Relaxed surfaces of Ag2BeSnS4 (I-4)

Miller indices refer to the conventional cell with roughly a = 5.7 Å, c = 10.2 Å. A slab's termination, or an adsorbate's site, needn't be the most stable one. Unless it was free, the lattice is the bulk crystal's, which may come from another functional.

A (101) slab (12 Ag, 6 Be, 24 S and 6 Sn atoms), relaxed in r2SCAN+rVV10 with the first 20 atoms held:
48
Lattice="6.5276 0 0 -1.5316 10.2707 0 0 0 29.3685" pbc="T T F"
S 3.163 3.484 11.741
S -0.866 8.62 11.741
Ag 0.766 2.803 12.19
Ag 3.264 7.938 12.19
S -0.498 4.858 12.958
S 2 9.994 12.958
Be 4.03 4.39 13.437
Be 0 9.526 13.437
S 0.576 1.047 14.005
S 3.074 6.182 14.005
Sn 4.795 0.843 14.684
Sn 0.766 5.978 14.684
S 3.852 3.036 15.044
S -0.178 8.171 15.044
Ag 1.532 2.43 15.932
Ag 4.03 7.565 15.932
S 0.665 4.7 16.73
S 3.163 9.835 16.73
Ag 4.795 4.018 17.179
Ag 0.766 9.153 17.179
S 1.952 3.965 7.956
S 4.534 8.671 7.997
Ag 3.073 1.925 8.247
S 5.546 5.093 8.799
S 1.52 9.948 8.884
Be 0.236 3.49 8.979
Be 2.85 8.408 9.001
Sn -0.791 9.824 9.673
Sn 3.367 4.84 9.763
S -0.228 1.804 9.998
S 2.197 6.916 10.143
Ag -0.212 6.295 10.924
Ag 3.95 1.183 10.959
S 1.095 0.969 17.949
S 3.532 6.083 17.865
Be 5.634 0.47 18.426
Be 1.593 5.589 18.469
S 4.668 2.244 18.979
S 0.526 7.357 18.957
Sn 2.354 2.12 19.74
Sn 4.758 7.014 19.764
S 3.777 9.282 19.923
S 1.504 4.318 20.097
Ag 5.548 4.018 20.497
Ag 1.305 9.105 20.519
Ag -1.16 10.251 21.358
S 2.459 0.951 21.84
S 4.607 5.895 21.769

A (213) slab (12 Ag, 6 Be, 24 S and 6 Sn atoms), relaxed in r2SCAN+rVV10 with the first 18 atoms held:
48
Lattice="6.5276 0 0 2.498 12.5227 0 0 0 26.7907" pbc="T T F"
S 3.531 2.537 11.292
Ag 4.795 0.346 11.406
S 7.104 4.169 11.725
Be 1.532 2.299 11.918
S 3.852 6.407 11.885
Sn 4.795 4.252 12.429
S 7.193 8.605 12.769
Ag 1.532 6.205 12.941
S 3.531 10.35 13.338
Ag 4.795 8.158 13.452
S 7.104 11.981 13.771
S 1.354 1.697 13.931
Be 8.059 10.111 13.964
Sn 4.795 12.064 14.475
S 4.695 3.895 14.815
Ag 5.561 1.495 14.987
S 7.561 5.64 15.384
Ag 2.297 3.448 15.499
S 8.371 12.054 7.409
S 2.899 1.232 7.706
S 6.08 3.437 7.985
Sn 0.563 1.267 8.444
Be 6.64 12.244 8.382
S 3.303 5.796 8.466
Ag 3.629 3.45 8.594
Ag 1.108 5.052 8.954
S 6.175 7.135 9.207
S 3.154 8.824 9.531
Be 4.155 6.953 9.908
S 6.224 11.019 9.96
Sn 7.412 8.87 10.34
S 0.659 0.765 10.819
Ag 3.83 10.853 10.816
S 4.596 7.23 15.805
Be 5.57 5.352 16.049
S 7.956 9.524 15.98
Ag 5.525 9.368 16.506
Sn 2.308 7.333 16.581
S 4.66 11.7 16.9
Ag 8.697 11.666 16.953
S 4.929 1.096 17.492
Be 2.959 0.971 17.563
S 1.817 2.551 17.946
S 5.233 4.718 18.02
Ag 2.758 4.757 18.498
Ag 6.82 6.205 18.876
S 2.381 7.27 18.982
Sn 6.086 2.601 19.182

A (123) slab (12 Ag, 6 Be, 24 S and 6 Sn atoms), relaxed in r2SCAN+rVV10 with the first 18 atoms held:
48
Lattice="6.5276 0 0 -2.498 12.5227 0 0 0 26.6728" pbc="T T F"
S 5.739 1.949 11.288
Be -0.966 10.224 11.292
S -0.1 12.123 11.595
Sn 2.297 8.271 11.804
S 3.561 10.323 11.954
Ag -0.966 6.318 12.315
S -0.011 8.689 12.377
Ag 2.297 4.365 12.827
Be 5.561 2.411 13.338
S 3.241 6.659 13.334
S -0.1 4.31 13.641
Sn 2.297 0.458 13.85
S 3.561 2.51 14
S -0.011 0.876 14.423
Ag 3.063 11.028 14.361
Ag -0.201 9.075 14.873
Be 3.063 7.122 15.384
S 0.743 11.369 15.381
Sn -1.482 11.311 7.22
S 5.065 2.636 7.489
Be 4.063 0.891 7.77
S 2.059 0.967 7.785
S 2.644 11.726 8.065
Ag 1.536 9.713 8.81
S -0.88 9.842 9.248
Ag 4.845 7.575 9.376
S 2.358 7.362 9.53
Sn 4.831 3.459 9.655
Be 1.55 5.509 9.818
S -0.459 5.546 9.863
Ag 1.4 1.444 10.117
S 2.507 3.846 10.336
Ag 2.33 12.143 10.579
S 3.9 9.03 15.715
Sn -0.055 5.014 15.938
S 1.083 7.166 16.085
S 4.07 5.425 16.37
Ag 3.241 2.996 16.622
Ag 5.932 1.474 17.062
Be 0.438 11.963 17.381
S 0.904 3.463 17.459
Sn 3.687 10.11 17.944
Ag 0.169 8.421 18.029
S -1.608 12.167 17.971
S 3.783 1.158 18.054
Ag 4.325 6.776 18.28
S 1.404 10.513 18.608
S 4.726 8.676 19.593
